Relaxed surfaces of YGaFe11 (P4/nmm)

Miller indices refer to the conventional cell with roughly a = 4.1 Å, c = 21.0 Å. A slab's termination, or an adsorbate's site, needn't be the most stable one. Unless it was free, the lattice is the bulk crystal's, which may come from another functional.

A (001) slab (22 Fe, 2 Ga and 2 Y atoms, net moment 56.5 μB), relaxed in r2SCAN:
26
Lattice="4.1257 0 0 0 4.1257 0 0 0 33.7079" pbc="T T F"
Y 3.094 3.094 7.844
Ga 1.031 1.031 8.499
Fe 3.094 1.031 9.935
Fe 1.031 3.094 9.935
Fe 3.094 3.094 11.244
Fe 1.031 1.031 11.272
Fe 3.094 1.031 12.668
Fe 1.031 3.094 12.668
Fe 1.031 1.031 14.067
Fe 3.094 3.094 14.062
Fe 3.094 1.031 15.456
Fe 1.031 3.094 15.456
Fe 1.031 1.031 16.854
Fe 3.094 3.094 16.854
Fe 3.094 1.031 18.252
Fe 1.031 3.094 18.252
Fe 1.031 1.031 19.645
Fe 3.094 3.094 19.641
Fe 3.094 1.031 21.04
Fe 1.031 3.094 21.04
Fe 3.094 3.094 22.436
Fe 1.031 1.031 22.464
Fe 3.094 1.031 23.773
Fe 1.031 3.094 23.773
Ga 3.094 3.094 25.209
Y 1.031 1.031 25.864

A (101) slab (66 Fe, 6 Ga and 6 Y atoms, net moment 175.8 μB), relaxed in r2SCAN:
78
Lattice="4.1257 0 0 0 21.1221 0 0 0 28.6865" pbc="T T F"
Ga 3.094 11.814 7.481
Fe 1.031 13.091 7.896
Fe 3.094 14.354 8.281
Fe 1.031 15.679 8.551
Fe 3.094 17.049 8.838
Fe 1.031 18.372 9.138
Y 1.031 10.406 9.228
Fe 3.094 19.751 9.428
Fe 1.031 0.005 9.707
Fe 3.094 12.535 9.905
Fe 3.094 1.338 9.993
Fe 1.031 13.831 10.189
Fe 1.031 2.725 10.269
Fe 3.094 4.061 10.544
Fe 3.094 15.224 10.529
Fe 1.031 5.348 10.72
Fe 1.031 16.586 10.813
Y 3.094 7.495 10.947
Fe 3.094 17.96 11.1
Fe 1.031 19.336 11.385
Ga 3.094 10.586 11.501
Fe 3.094 20.705 11.677
Fe 1.031 12.042 11.814
Fe 1.031 0.958 11.959
Fe 3.094 13.367 12.189
Fe 3.094 2.339 12.252
Fe 1.031 3.732 12.523
Fe 1.031 14.758 12.491
Fe 3.094 5.065 12.701
Fe 3.094 16.155 12.786
Ga 1.031 6.476 12.988
Fe 1.031 17.533 13.069
Fe 3.094 18.915 13.359
Y 1.031 9.493 13.468
Fe 1.031 20.3 13.647
Fe 3.094 0.555 13.94
Fe 3.094 11.614 13.873
Fe 1.031 1.944 14.232
Fe 1.031 12.919 14.166
Fe 3.094 3.368 14.52
Fe 3.094 14.343 14.455
Fe 1.031 15.732 14.746
Fe 1.031 4.673 14.813
Fe 3.094 17.109 15.04
Y 3.094 6.794 15.218
Fe 1.031 18.494 15.328
Fe 3.094 19.876 15.618
Ga 3.094 9.811 15.699
Fe 1.031 0.132 15.9
Fe 1.031 11.222 15.986
Fe 3.094 1.53 16.195
Fe 3.094 12.555 16.164
Fe 1.031 13.949 16.435
Fe 1.031 2.92 16.497
Fe 3.094 15.329 16.727
Fe 3.094 4.245 16.872
Fe 1.031 16.705 17.009
Ga 1.031 5.701 17.185
Fe 3.094 18.074 17.301
Fe 1.031 19.449 17.586
Y 1.031 8.793 17.74
Fe 3.094 20.823 17.873
Fe 3.094 10.939 17.966
Fe 1.031 12.226 18.142
Fe 1.031 1.063 18.158
Fe 3.094 13.562 18.417
Fe 3.094 2.456 18.498
Fe 1.031 14.949 18.694
Fe 1.031 3.752 18.781
Fe 3.094 16.282 18.979
Fe 1.031 17.658 19.258
Y 3.094 5.881 19.459
Fe 3.094 19.037 19.549
Fe 1.031 20.36 19.848
Fe 3.094 0.608 20.136
Fe 1.031 1.933 20.405
Fe 3.094 3.196 20.791
Ga 1.031 4.473 21.206

A (113) slab (88 Fe, 8 Ga and 8 Y atoms, net moment 238.6 μB), relaxed in r2SCAN:
104
Lattice="5.8346 0 0 2.9173 22.4882 0 0 0 26.0531" pbc="T T F"
Fe 4.316 11.839 7.646
Fe 7.353 11.839 7.646
Y 2.917 9.307 7.959
Fe 2.917 16.031 8.026
Fe 5.835 16.031 8.027
Ga 5.835 9.907 8.25
Fe 4.374 20.438 8.424
Fe 7.295 20.438 8.424
Fe 4.372 14.148 8.688
Fe 7.297 14.148 8.688
Fe 2.917 2.269 8.823
Fe 5.835 2.255 8.799
Fe 2.917 18.529 9.019
Fe 5.835 18.532 9.019
Fe 1.457 0.406 9.482
Fe 4.377 0.406 9.482
Fe 2.917 12.263 9.481
Fe 5.835 12.286 9.48
Ga 5.835 4.753 9.61
Y 2.917 5.354 9.825
Fe 4.375 16.675 9.805
Fe 7.294 16.675 9.805
Fe 2.917 21.056 10.218
Fe 5.835 21.055 10.218
Fe 1.45 10.373 10.283
Fe 4.384 10.373 10.283
Fe 1.445 2.919 10.537
Fe 4.39 2.919 10.537
Y 5.835 7.693 10.461
Fe 2.917 14.824 10.588
Fe 5.835 14.83 10.586
Ga 2.917 8.32 10.78
Fe 4.375 19.203 10.941
Fe 7.294 19.203 10.941
Fe 2.917 1.147 11.405
Fe 5.835 1.162 11.4
Fe 4.381 12.986 11.354
Fe 7.288 12.986 11.354
Fe 2.917 17.376 11.71
Fe 5.835 17.377 11.708
Fe 2.917 11.125 12.067
Fe 5.835 11.109 12.068
Fe 4.378 21.785 12.106
Fe 7.291 21.785 12.106
Ga 2.917 3.701 12.446
Fe 4.377 15.537 12.469
Fe 7.292 15.537 12.469
Y 5.835 4.466 12.709
Fe 1.496 9.276 12.704
Fe 4.339 9.276 12.704
Fe 2.917 19.928 12.829
Fe 5.835 19.927 12.826
Fe 2.917 13.695 13.224
Fe 5.835 13.696 13.227
Fe 1.422 1.859 13.349
Fe 4.413 1.859 13.349
Y 2.917 6.669 13.344
Ga 5.835 7.433 13.607
Fe 4.377 18.086 13.584
Fe 7.292 18.086 13.584
Fe 4.378 11.838 13.947
Fe 7.291 11.838 13.947
Fe 2.917 0.026 13.985
Fe 5.835 0.009 13.986
Fe 2.917 16.247 14.343
Fe 5.835 16.246 14.345
Fe 5.835 9.988 14.648
Fe 2.917 9.972 14.653
Fe 4.381 20.637 14.699
Fe 7.288 20.637 14.699
Fe 4.375 14.42 15.112
Fe 7.294 14.42 15.112
Ga 5.835 2.815 15.273
Fe 1.472 8.216 15.516
Fe 4.362 8.216 15.516
Fe 2.917 18.799 15.465
Fe 5.835 18.793 15.467
Y 2.917 3.442 15.592
Fe 1.467 0.762 15.77
Fe 4.367 0.762 15.77
Fe 2.917 12.567 15.835
Fe 5.835 12.568 15.835
Y 5.835 5.78 16.228
Fe 4.375 16.948 16.248
Fe 7.294 16.948 16.248
Ga 2.917 6.382 16.443
Fe 1.46 10.729 16.572
Fe 4.375 10.729 16.572
Fe 5.835 21.337 16.573
Fe 2.917 21.36 16.572
Fe 2.917 15.094 17.034
Fe 5.835 15.091 17.034
Fe 5.835 8.866 17.23
Fe 2.917 8.88 17.254
Fe 4.372 19.475 17.365
Fe 7.297 19.475 17.365
Fe 4.374 13.185 17.629
Fe 7.295 13.185 17.629
Ga 2.917 1.228 17.803
Fe 2.917 17.592 18.027
Fe 5.835 17.592 18.026
Y 5.835 1.828 18.094
Fe 4.316 21.784 18.407
Fe 7.353 21.784 18.407

A (110) slab (88 Fe, 8 Ga and 8 Y atoms, net moment 241.7 μB), relaxed in r2SCAN with the first 52 atoms held:
104
Lattice="5.8346 0 0 0 20.7153 0 0 0 25.5105" pbc="T T F"
Fe 1.459 1.4 10.567
Fe 4.376 1.4 10.567
Fe 1.459 4.191 10.567
Fe 4.376 4.191 10.567
Fe 1.459 6.91 10.567
Fe 4.376 6.91 10.567
Fe 1.459 13.805 10.567
Fe 4.376 13.805 10.567
Fe 1.459 16.524 10.567
Fe 4.376 16.524 10.567
Fe 1.459 19.315 10.567
Fe 4.376 19.315 10.567
Fe 0 0.001 12.026
Fe 2.917 -0.001 12.026
Fe 0 2.79 12.026
Fe 2.917 2.794 12.026
Fe 0 5.593 12.026
Fe 2.917 5.62 12.026
Ga 0 8.373 12.026
Y 2.917 9.204 12.026
Y 0 11.511 12.026
Ga 2.917 12.342 12.026
Fe 0 15.096 12.026
Fe 2.917 15.123 12.026
Fe 0 17.921 12.026
Fe 2.917 17.925 12.026
Fe 1.459 1.4 13.485
Fe 4.376 1.4 13.485
Fe 1.459 4.191 13.485
Fe 4.376 4.191 13.485
Fe 1.459 6.91 13.485
Fe 4.376 6.91 13.485
Fe 1.459 13.805 13.485
Fe 4.376 13.805 13.485
Fe 1.459 16.524 13.485
Fe 4.376 16.524 13.485
Fe 1.459 19.315 13.485
Fe 4.376 19.315 13.485
Fe 0 -0.001 14.943
Fe 2.917 0.001 14.943
Fe 0 2.794 14.943
Fe 2.917 2.79 14.943
Fe 0 5.62 14.943
Fe 2.917 5.593 14.943
Ga 2.917 8.373 14.943
Y 0 9.204 14.943
Y 2.917 11.511 14.943
Ga 0 12.342 14.943
Fe 0 15.123 14.943
Fe 2.917 15.096 14.943
Fe 0 17.925 14.943
Fe 2.917 17.921 14.943
Fe 1.463 1.364 7.706
Fe 4.372 1.364 7.706
Fe 1.472 4.095 7.712
Fe 4.363 4.095 7.712
Fe 1.446 16.62 7.712
Fe 4.389 16.62 7.712
Fe 1.454 19.351 7.706
Fe 4.38 19.351 7.706
Fe 1.423 6.787 7.751
Fe 4.412 6.787 7.751
Fe 1.495 13.928 7.751
Fe 4.34 13.928 7.751
Ga 2.917 8.404 9.035
Y 0 9.111 9.016
Y 2.917 11.604 9.016
Ga 0 12.312 9.035
Fe 0 0.004 9.109
Fe 0 2.779 9.104
Fe 2.917 2.773 9.111
Fe 0 5.55 9.119
Fe 2.917 5.549 9.132
Fe 0 15.166 9.132
Fe 2.917 15.165 9.119
Fe 0 17.942 9.111
Fe 2.917 17.936 9.104
Fe 2.917 20.711 9.109
Fe 1.457 1.402 16.402
Fe 4.377 1.402 16.402
Fe 1.458 4.211 16.388
Fe 4.376 4.211 16.388
Fe 1.459 16.505 16.388
Fe 4.376 16.505 16.388
Fe 1.46 19.313 16.402
Fe 4.374 19.313 16.402
Fe 1.459 6.976 16.469
Fe 4.376 6.976 16.469
Fe 1.458 13.74 16.469
Fe 4.376 13.74 16.469
Fe 0 2.81 17.745
Fe 2.917 2.821 17.735
Fe 0 5.644 17.75
Fe 2.917 15.071 17.75
Fe 0 17.894 17.735
Fe 2.917 17.906 17.745
Fe 2.917 0.006 17.753
Fe 2.917 5.662 17.762
Fe 0 15.054 17.762
Fe 0 20.709 17.753
Ga 0 8.409 17.911
Y 2.917 9.133 17.911
Y 0 11.583 17.911
Ga 2.917 12.306 17.911

A (100) slab (66 Fe, 6 Ga and 6 Y atoms, net moment 176 μB), relaxed in r2SCAN:
78
Lattice="4.1257 0 0 0 20.7153 0 0 0 25.6141" pbc="T T F"
Y 1.031 9.087 7.46
Ga 1.031 12.354 7.535
Fe 3.094 13.784 7.631
Fe 3.094 4.2 7.748
Fe 1.031 5.563 7.717
Fe 3.094 6.897 7.683
Fe 3.094 1.402 7.773
Fe 1.031 2.772 7.777
Fe 1.031 15.115 7.763
Fe 3.094 16.504 7.758
Fe 1.031 17.924 7.772
Fe 3.094 19.287 7.788
Fe 1.031 20.709 7.786
Fe 1.031 7.002 9.593
Ga 3.094 8.465 9.627
Y 3.094 11.507 9.579
Fe 3.094 5.643 9.741
Fe 1.031 13.731 9.684
Fe 3.094 15.046 9.735
Fe 1.031 1.403 9.788
Fe 3.094 2.812 9.771
Fe 1.031 4.226 9.757
Fe 1.031 16.486 9.777
Fe 3.094 17.887 9.786
Fe 1.031 19.299 9.79
Fe 3.094 20.71 9.781
Y 1.031 9.178 11.736
Ga 1.031 12.276 11.746
Fe 1.031 -0.002 11.802
Fe 3.094 1.419 11.795
Fe 1.031 2.833 11.794
Fe 3.094 4.248 11.793
Fe 1.031 5.699 11.761
Fe 3.094 7.018 11.752
Fe 3.094 13.718 11.752
Fe 1.031 15.043 11.801
Fe 3.094 16.458 11.808
Fe 1.031 17.885 11.807
Fe 3.094 19.295 11.8
Fe 3.094 0.002 13.812
Fe 1.031 1.42 13.814
Fe 3.094 2.83 13.807
Fe 1.031 4.257 13.806
Fe 3.094 5.672 13.813
Fe 1.031 16.467 13.821
Fe 3.094 17.882 13.82
Fe 1.031 19.297 13.819
Fe 1.031 6.998 13.862
Ga 3.094 8.439 13.869
Y 3.094 11.537 13.879
Fe 1.031 13.698 13.862
Fe 3.094 15.016 13.853
Fe 1.031 0.005 15.833
Fe 3.094 1.416 15.824
Fe 1.031 2.829 15.828
Fe 3.094 4.23 15.837
Fe 1.031 17.903 15.844
Fe 3.094 19.312 15.827
Fe 1.031 5.67 15.879
Fe 3.094 6.985 15.93
Fe 1.031 15.073 15.873
Fe 3.094 16.49 15.857
Y 1.031 9.209 16.036
Ga 1.031 12.251 15.987
Fe 3.094 13.713 16.021
Fe 3.094 0.006 17.828
Fe 1.031 1.429 17.827
Fe 3.094 2.791 17.842
Fe 3.094 17.944 17.837
Fe 1.031 19.314 17.841
Fe 1.031 4.211 17.856
Fe 3.094 5.601 17.851
Fe 1.031 13.818 17.931
Fe 3.094 15.153 17.897
Fe 1.031 16.515 17.866
Fe 1.031 6.932 17.983
Ga 3.094 8.362 18.079
Y 3.094 11.628 18.154

A (102) slab (66 Fe, 6 Ga and 6 Y atoms, net moment 174.2 μB), relaxed in r2SCAN with the first 48 atoms held:
78
Lattice="4.1257 0 0 0 22.2981 0 0 0 31.0791" pbc="T T F"
Fe 1.031 10.154 12.024
Fe 3.094 16.036 12.147
Fe 1.031 21.993 12.299
Fe 3.094 11.377 12.512
Fe 1.031 17.337 12.665
Fe 3.094 1.022 12.828
Fe 1.031 12.68 13.03
Y 1.031 7.259 13.092
Fe 3.094 18.637 13.183
Fe 1.031 2.221 13.306
Fe 3.094 13.981 13.549
Fe 1.031 19.929 13.697
Fe 3.094 9.39 13.941
Fe 1.031 15.272 14.063
Y 3.094 4.352 14.154
Fe 3.094 21.23 14.216
Fe 1.031 10.589 14.418
Fe 3.094 16.572 14.581
Fe 1.031 0.234 14.734
Fe 3.094 11.916 14.947
Fe 1.031 17.874 15.099
Fe 3.094 1.458 15.222
Ga 3.094 7.267 15.316
Fe 1.031 13.214 15.464
Fe 3.094 19.169 15.615
Ga 1.031 2.817 15.763
Fe 1.031 8.627 15.857
Fe 3.094 14.509 15.98
Fe 1.031 20.467 16.132
Fe 3.094 9.851 16.345
Fe 1.031 15.811 16.498
Fe 3.094 21.794 16.661
Y 1.031 5.732 16.925
Fe 1.031 11.153 16.863
Fe 3.094 17.11 17.016
Fe 1.031 0.695 17.138
Fe 3.094 12.454 17.382
Fe 1.031 18.402 17.53
Fe 3.094 7.863 17.773
Fe 1.031 13.746 17.896
Y 3.094 2.826 17.987
Fe 3.094 19.703 18.049
Fe 1.031 9.062 18.251
Fe 3.094 15.046 18.414
Fe 1.031 21.005 18.567
Fe 3.094 10.39 18.78
Fe 1.031 16.347 18.932
Fe 3.094 22.229 19.055
Ga 3.094 10.66 7.597
Fe 1.031 11.894 8.13
Fe 3.094 13.018 8.779
Y 1.031 9.14 9.218
Fe 1.031 14.264 9.27
Fe 3.094 15.559 9.77
Fe 3.094 10.968 10.101
Fe 1.031 16.793 10.293
Fe 1.031 12.166 10.579
Fe 3.094 18.1 10.799
Fe 3.094 13.476 11.152
Fe 1.031 19.401 11.314
Ga 3.094 8.829 11.456
Fe 1.031 14.75 11.664
Fe 3.094 20.659 11.832
Fe 1.031 11.723 19.247
Fe 3.094 17.633 19.415
Ga 1.031 1.256 19.623
Fe 3.094 12.982 19.765
Fe 1.031 18.907 19.927
Fe 1.031 14.283 20.28
Fe 3.094 20.217 20.5
Fe 3.094 15.59 20.786
Fe 1.031 21.415 20.978
Fe 1.031 16.824 21.309
Fe 3.094 18.119 21.809
Y 3.094 0.945 21.861
Fe 1.031 19.365 22.3
Fe 3.094 20.489 22.949
Ga 1.031 21.723 23.482

A (112) slab (88 Fe, 8 Ga and 8 Y atoms, net moment 240.5 μB), relaxed in r2SCAN:
104
Lattice="5.8346 0 0 0 21.5213 0 0 0 26.3077" pbc="T T F"
Fe 0 4.946 7.882
Fe 2.917 4.969 7.897
Fe 1.458 0.632 8.141
Fe 4.376 0.632 8.141
Fe 0 17.745 8.308
Fe 2.917 17.738 8.311
Ga 0 7.559 8.371
Y 2.917 8.193 8.505
Fe 1.426 13.262 8.616
Fe 4.408 13.262 8.616
Fe 1.457 3.205 8.826
Fe 4.378 3.205 8.826
Y 0 10.589 9.048
Fe 0 20.342 8.983
Fe 2.917 20.343 8.982
Ga 2.917 11.241 9.17
Fe 1.453 15.926 9.16
Fe 4.382 15.926 9.16
Fe 1.447 5.855 9.492
Fe 4.388 5.855 9.492
Fe 0 1.489 9.831
Fe 2.917 1.489 9.833
Fe 1.457 18.594 9.992
Fe 4.377 18.594 9.992
Fe 0 14.21 10.214
Fe 2.917 14.227 10.205
Fe 0 4.216 10.617
Fe 2.917 4.195 10.61
Fe 1.458 21.265 10.793
Fe 4.376 21.265 10.793
Fe 1.503 12.432 11.021
Fe 4.331 12.432 11.021
Fe 0 16.853 10.98
Fe 2.917 16.852 10.976
Ga 2.917 6.853 11.286
Y 0 7.589 11.485
Fe 1.457 2.468 11.616
Fe 4.377 2.468 11.616
Fe 0 19.541 11.787
Fe 2.917 19.54 11.784
Y 2.917 9.859 11.91
Fe 1.454 15.114 11.993
Fe 4.381 15.114 11.993
Ga 0 10.68 12.113
Fe 1.481 5.093 12.395
Fe 4.354 5.093 12.395
Fe 0 0.71 12.569
Fe 2.917 0.713 12.567
Fe 1.461 17.802 12.76
Fe 4.374 17.802 12.76
Fe 0 13.338 12.907
Fe 2.917 13.325 12.899
Fe 0 3.438 13.4
Fe 2.917 3.451 13.408
Fe 1.461 20.495 13.547
Fe 4.374 20.495 13.547
Fe 0 16.065 13.739
Fe 2.917 16.063 13.741
Fe 1.481 11.683 13.913
Fe 4.354 11.683 13.913
Ga 0 6.096 14.194
Fe 1.454 1.662 14.315
Fe 4.381 1.662 14.315
Y 2.917 6.917 14.398
Fe 0 18.756 14.521
Fe 2.917 18.757 14.524
Fe 1.457 14.308 14.692
Fe 4.377 14.308 14.692
Y 0 9.187 14.823
Ga 2.917 9.923 15.022
Fe 1.503 4.344 15.286
Fe 4.331 4.344 15.286
Fe 0 21.445 15.327
Fe 2.917 21.445 15.332
Fe 1.458 17.032 15.514
Fe 4.376 17.032 15.514
Fe 0 12.559 15.69
Fe 2.917 12.581 15.698
Fe 2.917 2.549 16.103
Fe 0 2.566 16.094
Fe 1.457 19.703 16.316
Fe 4.377 19.703 16.316
Fe 0 15.287 16.477
Fe 2.917 15.287 16.475
Fe 1.447 10.921 16.816
Fe 4.388 10.921 16.816
Fe 1.453 0.85 17.148
Fe 4.382 0.85 17.148
Ga 2.917 5.535 17.138
Y 0 6.186 17.26
Fe 0 17.955 17.325
Fe 2.917 17.954 17.326
Fe 1.457 13.571 17.481
Fe 4.378 13.571 17.481
Fe 1.426 3.514 17.691
Fe 4.408 3.514 17.691
Y 2.917 8.582 17.803
Ga 0 9.217 17.937
Fe 0 20.552 18
Fe 2.917 20.559 17.997
Fe 1.458 16.144 18.167
Fe 4.376 16.144 18.167
Fe 0 11.83 18.425
Fe 2.917 11.807 18.411

A (111) slab (88 Fe, 8 Ga and 8 Y atoms, net moment 241.7 μB), relaxed in r2SCAN with the first 42 atoms held:
104
Lattice="5.8346 0 0 2.9173 20.9197 0 0 0 26.4661" pbc="T T F"
Fe 4.376 15.956 11.01
Fe 7.293 15.956 11.01
Ga 2.917 7.681 11.317
Y 5.835 8.504 11.433
Fe 4.376 18.72 11.399
Fe 7.293 18.72 11.399
Fe 1.459 0.573 11.789
Fe 4.376 0.573 11.789
Y 2.917 10.789 11.755
Ga 5.835 11.611 11.871
Fe 1.459 3.336 12.178
Fe 4.376 3.336 12.178
Fe 2.917 14.338 12.255
Fe 5.835 14.365 12.259
Fe 1.459 6.029 12.558
Fe 4.376 6.029 12.558
Fe 2.917 17.136 12.649
Fe 5.835 17.14 12.649
Fe 2.917 19.903 13.039
Fe 5.835 19.902 13.038
Fe 5.835 1.746 13.428
Fe 2.917 1.75 13.428
Fe 4.376 12.857 13.519
Fe 7.293 12.857 13.519
Fe 2.917 4.548 13.822
Fe 5.835 4.521 13.818
Fe 4.376 15.549 13.898
Fe 7.293 15.549 13.898
Ga 5.835 7.275 14.206
Y 2.917 8.097 14.322
Fe 4.376 18.313 14.288
Fe 7.293 18.313 14.288
Y 5.835 10.382 14.644
Fe 1.459 0.166 14.678
Fe 4.376 0.166 14.678
Ga 2.917 11.204 14.76
Fe 1.459 2.93 15.067
Fe 4.376 2.93 15.067
Fe 5.835 13.931 15.144
Fe 2.917 13.958 15.147
Fe 1.459 5.622 15.446
Fe 4.376 5.622 15.446
Fe 2.917 2.635 7.826
Fe 5.835 2.631 7.819
Fe 4.395 13.696 7.937
Fe 7.274 13.696 7.937
Fe 2.917 5.379 8.169
Fe 5.835 5.351 8.164
Fe 4.375 16.444 8.206
Fe 7.294 16.444 8.206
Ga 5.835 8.054 8.354
Y 2.917 8.729 8.448
Fe 4.372 19.162 8.562
Fe 7.297 19.162 8.562
Y 5.835 11.162 8.77
Ga 2.917 11.813 8.843
Fe 1.459 0.938 8.885
Fe 4.376 0.938 8.885
Fe 1.458 3.733 9.349
Fe 4.376 3.733 9.349
Fe 2.917 14.832 9.395
Fe 5.835 14.817 9.394
Fe 1.449 6.476 9.638
Fe 4.385 6.476 9.638
Fe 2.917 17.565 9.764
Fe 5.835 17.56 9.762
Fe 5.835 20.297 10.149
Fe 2.917 20.3 10.151
Fe 4.345 13.215 10.521
Fe 7.324 13.215 10.521
Fe 2.917 2.127 10.556
Fe 5.835 2.129 10.557
Fe 2.917 4.943 10.966
Fe 5.835 4.959 10.964
Fe 2.917 16.733 15.501
Fe 5.835 16.731 15.502
Fe 2.917 19.518 15.909
Fe 5.835 19.517 15.909
Fe 2.917 1.341 16.315
Fe 5.835 1.347 16.324
Fe 4.384 12.402 16.462
Fe 7.285 12.402 16.462
Fe 2.917 4.084 16.67
Fe 5.835 4.081 16.685
Fe 4.377 15.145 16.76
Fe 7.292 15.145 16.76
Fe 4.377 17.92 17.132
Fe 7.292 17.92 17.132
Ga 2.917 6.948 17.165
Y 5.835 7.642 17.284
Y 2.917 10.104 17.594
Fe 4.377 20.702 17.585
Fe 7.292 20.702 17.585
Ga 5.835 10.794 17.712
Fe 1.469 2.465 17.889
Fe 4.366 2.465 17.889
Fe 2.917 13.508 17.928
Fe 5.835 13.535 17.931
Fe 1.431 5.148 18.183
Fe 4.404 5.148 18.183
Fe 2.917 16.285 18.286
Fe 5.835 16.296 18.295
Fe 2.917 19.017 18.658
Fe 5.835 19.02 18.66

A (111) slab (88 Fe, 8 Ga and 8 Y atoms, net moment 241 μB), relaxed in r2SCAN:
104
Lattice="5.8346 0 0 2.9173 20.9197 0 0 0 26.8549" pbc="T T F"
Fe 2.917 20.843 7.84
Fe 5.835 2.583 8.294
Fe 2.917 2.667 8.261
Fe 4.411 13.729 8.307
Fe 7.259 13.729 8.307
Fe 5.835 5.333 8.608
Fe 2.917 5.372 8.606
Fe 4.384 16.479 8.576
Fe 7.285 16.479 8.576
Ga 5.835 8.021 8.761
Y 2.917 8.683 8.823
Fe 4.394 19.184 8.928
Fe 7.275 19.184 8.928
Y 5.835 11.12 9.07
Ga 2.917 11.8 9.113
Fe 1.515 0.964 9.355
Fe 4.32 0.964 9.355
Fe 1.466 3.758 9.82
Fe 4.369 3.758 9.82
Fe 2.917 14.877 9.76
Fe 5.835 14.871 9.77
Fe 1.452 6.47 10.076
Fe 4.383 6.47 10.076
Fe 2.917 17.578 10.16
Fe 5.835 17.591 10.159
Fe 2.917 20.317 10.564
Fe 5.835 20.299 10.61
Fe 4.356 13.194 10.803
Fe 7.313 13.194 10.803
Fe 2.917 2.161 11.031
Fe 5.835 2.172 11.035
Fe 2.917 4.969 11.441
Fe 5.835 4.996 11.446
Fe 4.376 15.975 11.416
Fe 7.294 15.975 11.416
Ga 2.917 7.675 11.751
Y 5.835 8.438 11.849
Fe 4.371 18.727 11.809
Fe 7.298 18.727 11.809
Y 2.917 10.769 12.005
Ga 5.835 11.577 12.11
Fe 1.455 0.576 12.216
Fe 4.379 0.576 12.216
Fe 2.917 14.296 12.548
Fe 5.835 14.323 12.55
Fe 1.456 3.377 12.662
Fe 4.379 3.377 12.662
Fe 2.917 17.137 13.024
Fe 5.835 17.138 13.021
Fe 1.46 6.084 13.081
Fe 4.374 6.084 13.081
Fe 2.917 19.906 13.425
Fe 5.835 19.899 13.43
Fe 2.917 1.749 13.831
Fe 5.835 1.747 13.834
Fe 4.374 12.801 13.774
Fe 7.295 12.801 13.774
Fe 4.379 15.508 14.193
Fe 7.29 15.508 14.193
Fe 2.917 4.59 14.307
Fe 5.835 4.562 14.305
Fe 4.379 18.309 14.639
Fe 7.29 18.309 14.639
Ga 5.835 7.309 14.745
Y 2.917 8.116 14.85
Fe 1.464 0.159 15.045
Fe 4.371 0.159 15.045
Y 5.835 10.448 15.006
Ga 2.917 11.211 15.104
Fe 1.459 2.911 15.439
Fe 4.376 2.911 15.439
Fe 2.917 13.917 15.414
Fe 5.835 13.89 15.409
Fe 2.917 16.724 15.823
Fe 5.835 16.713 15.82
Fe 1.478 5.692 16.052
Fe 4.356 5.692 16.052
Fe 2.917 19.506 16.245
Fe 5.835 19.488 16.291
Fe 2.917 1.308 16.694
Fe 5.835 1.295 16.695
Fe 4.383 12.416 16.779
Fe 7.286 12.416 16.779
Fe 4.369 15.128 17.035
Fe 7.3 15.128 17.035
Fe 2.917 4.008 17.095
Fe 5.835 4.015 17.085
Fe 4.32 17.922 17.5
Fe 7.349 17.922 17.5
Ga 2.917 7.085 17.742
Y 5.835 7.766 17.785
Fe 4.357 20.621 17.927
Fe 7.312 20.621 17.927
Y 2.917 10.203 18.032
Ga 5.835 10.864 18.094
Fe 2.917 13.513 18.249
Fe 5.835 13.553 18.247
Fe 1.45 2.406 18.278
Fe 4.384 2.406 18.278
Fe 1.424 5.156 18.548
Fe 4.411 5.156 18.548
Fe 2.917 16.219 18.594
Fe 5.835 16.302 18.561
Fe 5.835 18.962 19.015
